Relaxed structures from a DFT study of SiO adsorbed on Al/Ir-terminated IrAl(110)

They can include metastable forms and reference structures, such as a clean host or a free molecule. Learned potentials proposed many of the starting structures, and made any amorphous part.

A slab (Al32Ir32OSi), relaxed in rev-vdW-DF2 with the first 32 atoms held:
66
Lattice="10.4141 0 0 -3.4714 9.8185 0 0 0 22.5" pbc="T T F"
Ir 0.868 1.227 6
Al 3.471 1.227 6
Ir 6.075 1.227 6
Al 8.678 1.227 6
Al 0 3.682 6
Ir 2.603 3.682 6
Al 5.207 3.682 6
Ir 7.81 3.682 6
Ir -0.868 6.136 6
Al 1.736 6.136 6
Ir 4.339 6.136 6
Al 6.943 6.136 6
Al -1.736 8.591 6
Ir 0.868 8.591 6
Al 3.471 8.591 6
Ir 6.075 8.591 6
Al 0 0 8.126
Ir 2.603 0 8.126
Al 5.207 0 8.126
Ir 7.81 0 8.126
Ir -0.868 2.455 8.126
Al 1.736 2.455 8.126
Ir 4.339 2.455 8.126
Al 6.943 2.455 8.126
Al -1.736 4.909 8.126
Ir 0.868 4.909 8.126
Al 3.471 4.909 8.126
Ir 6.075 4.909 8.126
Ir -2.603 7.364 8.126
Al 0 7.364 8.126
Ir 2.603 7.364 8.126
Al 5.207 7.364 8.126
Ir 0.85 1.245 10.213
Ir 6.092 1.21 10.214
Ir 2.599 3.684 10.198
Ir 7.832 3.672 10.213
Ir -0.865 6.133 10.198
Ir 4.336 6.14 10.198
Ir 0.871 8.59 10.198
Ir 6.053 8.602 10.213
Al 3.471 1.227 10.258
Al 8.678 1.228 10.294
Al 0.011 3.699 10.273
Al 5.203 3.685 10.274
Al 1.735 6.137 10.272
Al 6.942 6.137 10.258
Al -1.732 8.589 10.274
Al 3.459 8.575 10.273
Ir 2.633 0.011 12.268
Ir 4.307 2.444 12.268
Ir 0.872 4.915 12.284
Ir 6.074 4.943 12.268
Ir 7.81 7.332 12.268
Ir 2.599 7.358 12.284
Ir 7.828 0.027 12.371
Ir 9.527 2.43 12.372
Al 6.858 2.515 12.439
Al -3.388 9.76 12.438
Al 3.481 4.902 12.53
Al -0.011 7.372 12.53
Al 5.222 0.001 12.557
Al 1.719 2.455 12.558
Al -1.732 4.895 12.558
Al 5.202 7.38 12.558
Si 8.679 1.227 14.218
O 8.686 1.222 15.752

A slab (Al32Ir32OSi), relaxed in rev-vdW-DF2 with the first 32 atoms held:
66
Lattice="10.4141 0 0 -3.4714 9.8185 0 0 0 22.5" pbc="T T F"
Ir 0.868 1.227 6
Al 3.471 1.227 6
Ir 6.075 1.227 6
Al 8.678 1.227 6
Al 0 3.682 6
Ir 2.603 3.682 6
Al 5.207 3.682 6
Ir 7.81 3.682 6
Ir -0.868 6.136 6
Al 1.736 6.136 6
Ir 4.339 6.136 6
Al 6.943 6.136 6
Al -1.736 8.591 6
Ir 0.868 8.591 6
Al 3.471 8.591 6
Ir 6.075 8.591 6
Al 0 0 8.126
Ir 2.603 0 8.126
Al 5.207 0 8.126
Ir 7.81 0 8.126
Ir -0.868 2.455 8.126
Al 1.736 2.455 8.126
Ir 4.339 2.455 8.126
Al 6.943 2.455 8.126
Al -1.736 4.909 8.126
Ir 0.868 4.909 8.126
Al 3.471 4.909 8.126
Ir 6.075 4.909 8.126
Ir -2.603 7.364 8.126
Al 0 7.364 8.126
Ir 2.603 7.364 8.126
Al 5.207 7.364 8.126
Ir 0.866 1.236 10.206
Al 3.472 1.236 10.24
Ir 6.082 1.22 10.2
Ir 2.604 3.685 10.198
Ir 7.821 3.677 10.2
Ir -0.867 6.14 10.194
Ir 4.336 6.135 10.198
Al 6.935 6.133 10.239
Ir 0.865 8.59 10.194
Ir 6.066 8.589 10.206
Al 8.703 1.21 10.316
Al 0.013 3.691 10.255
Al 5.203 3.685 10.275
Al 1.738 6.135 10.271
Al -1.763 8.611 10.347
Al 3.467 8.576 10.255
Ir 2.715 0.001 12.318
Ir 7.729 0.043 12.341
Ir 4.295 2.444 12.266
Ir 9.479 2.517 12.341
Ir 0.88 4.886 12.274
Ir 6.071 4.955 12.266
Ir -2.567 7.258 12.318
Ir 2.629 7.361 12.274
Al 1.639 2.333 12.514
Al 6.852 2.519 12.45
Al 3.478 4.905 12.484
Al 0.042 7.334 12.472
Al 5.29 7.496 12.514
Al -1.729 4.905 12.581
Al 1.741 9.813 12.581
Si 9.219 0.844 13.886
Al -2.393 9.055 13.923
O 10.28 0.095 14.864
